Relaxed structures: P-3m1 MgCl2(0001) on Pnma ThS2(001)

8 cells of MgCl2(0001) on 3 of ThS2(001), with [11-20] along [100]; the film is strained by +2.7% and +0.5% in the plane and −0.9% along its normal. The learned potential PET-MAD placed the film on the substrate, for up to three pairs of terminations. DFT then relaxed up to 6 Å on each side of the interface, with the rest of the substrate held and the rest of the film rigid, and the same atoms of each slab alone.

The interface (64 Cl, 32 Mg, 72 S and 36 Th atoms), relaxed in r2SCAN+rVV10:
204
Lattice="0 7.2693 0 -12.856 0 0 0 0 60.48" pbc="T T F"
S -11.787 3.367 6.574
S -7.502 3.367 6.574
S -3.216 3.367 6.574
S -9.645 6.24 7.296
S -5.36 6.24 7.296
S -1.075 6.24 7.296
Th -9.647 1.849 7.422
Th -5.362 1.849 7.422
Th -1.076 1.849 7.422
S -11.786 0.915 8.881
S -7.501 0.915 8.881
S -3.215 0.915 8.881
Th -11.793 5.428 8.974
Th -7.507 5.428 8.974
Th -3.222 5.428 8.974
S -9.645 3.477 9.624
S -5.36 3.477 9.624
S -1.074 3.477 9.624
S -9.643 7.063 11.06
S -5.357 7.063 11.06
S -1.072 7.063 11.06
Th -11.785 1.782 11.507
Th -7.499 1.782 11.507
Th -3.214 1.782 11.507
S -11.785 4.651 11.838
S -7.499 4.651 11.838
S -3.214 4.651 11.838
S -9.642 2.619 13.046
S -5.357 2.619 13.046
S -1.071 2.619 13.046
Th -9.642 5.446 13.464
Th -5.357 5.446 13.464
Th -1.071 5.446 13.464
S -11.785 0.209 13.87
S -7.499 0.209 13.87
S -3.214 0.209 13.87
S -11.785 3.844 15.326
S -7.499 3.844 15.326
S -3.214 3.844 15.326
Th -9.642 1.812 15.732
Th -5.357 1.812 15.732
Th -1.071 1.812 15.732
S -9.642 6.253 16.15
S -5.357 6.253 16.15
S -1.071 6.253 16.15
S -11.785 1.016 17.358
S -7.499 1.016 17.358
S -3.214 1.016 17.358
Th -11.785 5.458 17.776
Th -7.499 5.458 17.776
Th -3.214 5.458 17.776
S -9.642 3.425 18.182
S -5.357 3.425 18.182
S -1.071 3.425 18.182
S -9.642 7.06 19.638
S -5.357 7.06 19.638
S -1.071 7.06 19.638
Th -11.785 1.823 20.044
Th -7.499 1.823 20.044
Th -3.214 1.823 20.044
S -11.785 4.651 20.462
S -7.499 4.651 20.462
S -3.214 4.651 20.462
S -9.642 2.619 21.67
S -5.357 2.619 21.67
S -1.071 2.619 21.67
Th -9.642 5.446 22.088
Th -5.357 5.446 22.088
Th -1.071 5.446 22.088
S -11.785 0.209 22.494
S -7.499 0.209 22.494
S -3.214 0.209 22.494
S -11.785 3.844 23.95
S -7.499 3.844 23.95
S -3.214 3.844 23.95
Th -9.642 1.812 24.356
Th -5.357 1.812 24.356
Th -1.071 1.812 24.356
S -9.642 6.253 24.774
S -5.357 6.253 24.774
S -1.071 6.253 24.774
S -11.785 1.016 25.982
S -7.499 1.016 25.982
S -3.214 1.016 25.982
Th -11.785 5.426 26.322
Th -7.498 5.427 26.324
Th -3.215 5.427 26.324
S -9.645 3.422 26.776
S -5.358 3.422 26.778
S -1.069 3.422 26.776
S -9.641 7.091 28.188
S -5.357 7.081 28.178
S -1.074 7.091 28.187
Th -11.786 1.802 28.793
Th -7.497 1.79 28.8
Th -3.219 1.789 28.801
S -11.785 4.561 28.959
S -7.503 4.553 28.961
S -3.213 4.552 28.96
Th -9.64 5.486 30.41
Th -5.357 5.476 30.408
Th -1.076 5.486 30.409
S -9.651 2.643 30.486
S -5.357 2.634 30.486
S -1.065 2.643 30.484
S -11.786 7.08 31.076
S -7.481 7.119 31.072
S -3.233 7.116 31.073
Cl -5.343 0.703 33.938
Cl -5.351 4.392 33.856
Cl -8.581 2.519 33.993
Cl -2.094 2.503 34.013
Cl -8.678 6.086 34.025
Cl -2.024 6.095 34.035
Cl -11.771 4.332 34.053
Cl -11.766 0.727 34.168
Mg -4.255 2.505 35.241
Mg -7.482 0.699 35.258
Mg -7.517 4.312 35.333
Mg -4.269 6.17 35.273
Mg -1.042 0.705 35.41
Mg -10.681 2.515 35.425
Mg -1.055 4.296 35.429
Mg -10.734 6.153 35.469
Cl -6.375 2.528 36.617
Cl -6.418 6.142 36.617
Cl -9.553 0.695 36.741
Cl -3.217 0.684 36.664
Cl -3.269 4.329 36.651
Cl -12.852 2.528 36.793
Cl -9.62 4.316 36.764
Cl -0.006 6.129 36.794
Cl -11.743 0.691 39.786
Cl -5.315 0.691 39.786
Cl -8.529 2.508 39.786
Cl -2.101 2.508 39.786
Cl -11.743 4.326 39.786
Cl -5.315 4.326 39.786
Cl -8.529 6.143 39.786
Cl -2.101 6.143 39.786
Mg -7.456 0.691 41.13
Mg -1.028 0.691 41.13
Mg -10.67 2.509 41.13
Mg -4.242 2.509 41.13
Mg -7.456 4.326 41.13
Mg -1.028 4.326 41.13
Mg -10.67 6.143 41.13
Mg -4.242 6.143 41.13
Cl -9.598 0.691 42.475
Cl -3.17 0.691 42.475
Cl -12.812 2.508 42.475
Cl -6.384 2.508 42.475
Cl -9.598 4.325 42.475
Cl -3.17 4.325 42.475
Cl -12.812 6.143 42.475
Cl -6.384 6.143 42.475
Cl -11.743 0.691 45.578
Cl -5.315 0.691 45.578
Cl -8.529 2.508 45.578
Cl -2.101 2.508 45.578
Cl -11.743 4.326 45.578
Cl -5.315 4.326 45.578
Cl -8.529 6.143 45.578
Cl -2.101 6.143 45.578
Mg -7.456 0.691 46.923
Mg -1.028 0.691 46.923
Mg -10.67 2.509 46.923
Mg -4.242 2.509 46.923
Mg -7.456 4.326 46.923
Mg -1.028 4.326 46.923
Mg -10.67 6.143 46.923
Mg -4.242 6.143 46.923
Cl -9.598 0.691 48.268
Cl -3.17 0.691 48.268
Cl -12.812 2.508 48.268
Cl -6.384 2.508 48.268
Cl -9.598 4.325 48.268
Cl -3.17 4.325 48.268
Cl -12.812 6.143 48.268
Cl -6.384 6.143 48.268
Cl -11.724 0.689 51.353
Cl -5.296 0.689 51.353
Cl -8.51 2.506 51.353
Cl -2.082 2.506 51.353
Cl -11.724 4.324 51.353
Cl -5.296 4.324 51.353
Cl -8.51 6.141 51.353
Cl -2.082 6.141 51.353
Mg -7.439 0.69 52.696
Mg -1.011 0.69 52.696
Mg -10.653 2.507 52.696
Mg -4.225 2.507 52.696
Mg -7.439 4.325 52.696
Mg -1.011 4.325 52.696
Mg -10.653 6.142 52.696
Mg -4.225 6.142 52.696
Cl -9.578 0.691 54.053
Cl -3.15 0.691 54.053
Cl -12.792 2.508 54.053
Cl -6.364 2.508 54.053
Cl -9.578 4.325 54.053
Cl -3.15 4.325 54.053
Cl -12.792 6.142 54.053
Cl -6.364 6.142 54.053

The strained slab of P-3m1 MgCl2(0001) alone (64 Cl and 32 Mg atoms), relaxed in r2SCAN+rVV10:
96
Lattice="0 7.2693 0 -12.856 0 0 0 0 33.6" pbc="T T F"
Cl -11.777 0.69 6.781
Cl -5.349 0.691 6.781
Cl -8.564 2.509 6.781
Cl -2.136 2.507 6.781
Cl -11.778 4.325 6.781
Cl -5.349 4.327 6.781
Cl -8.564 6.142 6.782
Cl -2.137 6.145 6.782
Mg -7.493 0.693 8.134
Mg -1.064 0.693 8.135
Mg -10.707 2.51 8.134
Mg -4.279 2.511 8.135
Mg -7.492 4.327 8.134
Mg -1.065 4.328 8.134
Mg -10.707 6.144 8.135
Mg -4.279 6.146 8.135
Cl -9.632 0.692 9.478
Cl -3.203 0.693 9.48
Cl -12.846 2.51 9.478
Cl -6.418 2.508 9.479
Cl -9.631 4.326 9.478
Cl -3.204 4.327 9.479
Cl -12.846 6.144 9.478
Cl -6.418 6.144 9.478
Cl -11.74 0.688 12.553
Cl -5.312 0.688 12.553
Cl -8.526 2.506 12.553
Cl -2.098 2.506 12.553
Cl -11.74 4.323 12.553
Cl -5.312 4.323 12.553
Cl -8.526 6.14 12.553
Cl -2.098 6.14 12.553
Mg -7.454 0.689 13.897
Mg -1.026 0.689 13.897
Mg -10.668 2.506 13.897
Mg -4.24 2.506 13.897
Mg -7.454 4.323 13.897
Mg -1.026 4.323 13.897
Mg -10.668 6.141 13.897
Mg -4.24 6.141 13.897
Cl -9.596 0.688 15.242
Cl -3.168 0.688 15.242
Cl -12.81 2.505 15.242
Cl -6.382 2.505 15.242
Cl -9.596 4.322 15.242
Cl -3.168 4.322 15.242
Cl -12.81 6.14 15.242
Cl -6.382 6.14 15.242
Cl -11.74 0.688 18.345
Cl -5.312 0.688 18.345
Cl -8.526 2.506 18.345
Cl -2.098 2.506 18.345
Cl -11.74 4.323 18.345
Cl -5.312 4.323 18.345
Cl -8.526 6.14 18.345
Cl -2.098 6.14 18.345
Mg -7.454 0.689 19.689
Mg -1.026 0.689 19.689
Mg -10.668 2.506 19.689
Mg -4.24 2.506 19.689
Mg -7.454 4.323 19.689
Mg -1.026 4.323 19.689
Mg -10.668 6.141 19.689
Mg -4.24 6.141 19.689
Cl -9.596 0.688 21.034
Cl -3.168 0.688 21.034
Cl -12.81 2.505 21.034
Cl -6.382 2.505 21.034
Cl -9.596 4.322 21.034
Cl -3.168 4.322 21.034
Cl -12.81 6.14 21.034
Cl -6.382 6.14 21.034
Cl -11.722 0.686 24.119
Cl -5.294 0.686 24.119
Cl -8.508 2.504 24.119
Cl -2.08 2.504 24.119
Cl -11.722 4.321 24.119
Cl -5.294 4.321 24.119
Cl -8.508 6.138 24.119
Cl -2.08 6.138 24.119
Mg -7.437 0.687 25.463
Mg -1.009 0.687 25.463
Mg -10.651 2.505 25.463
Mg -4.223 2.505 25.463
Mg -7.437 4.322 25.463
Mg -1.009 4.322 25.463
Mg -10.651 6.139 25.463
Mg -4.223 6.139 25.463
Cl -9.576 0.688 26.819
Cl -3.148 0.688 26.819
Cl -12.79 2.505 26.819
Cl -6.362 2.505 26.819
Cl -9.576 4.322 26.819
Cl -3.148 4.322 26.819
Cl -12.79 6.14 26.819
Cl -6.362 6.14 26.819
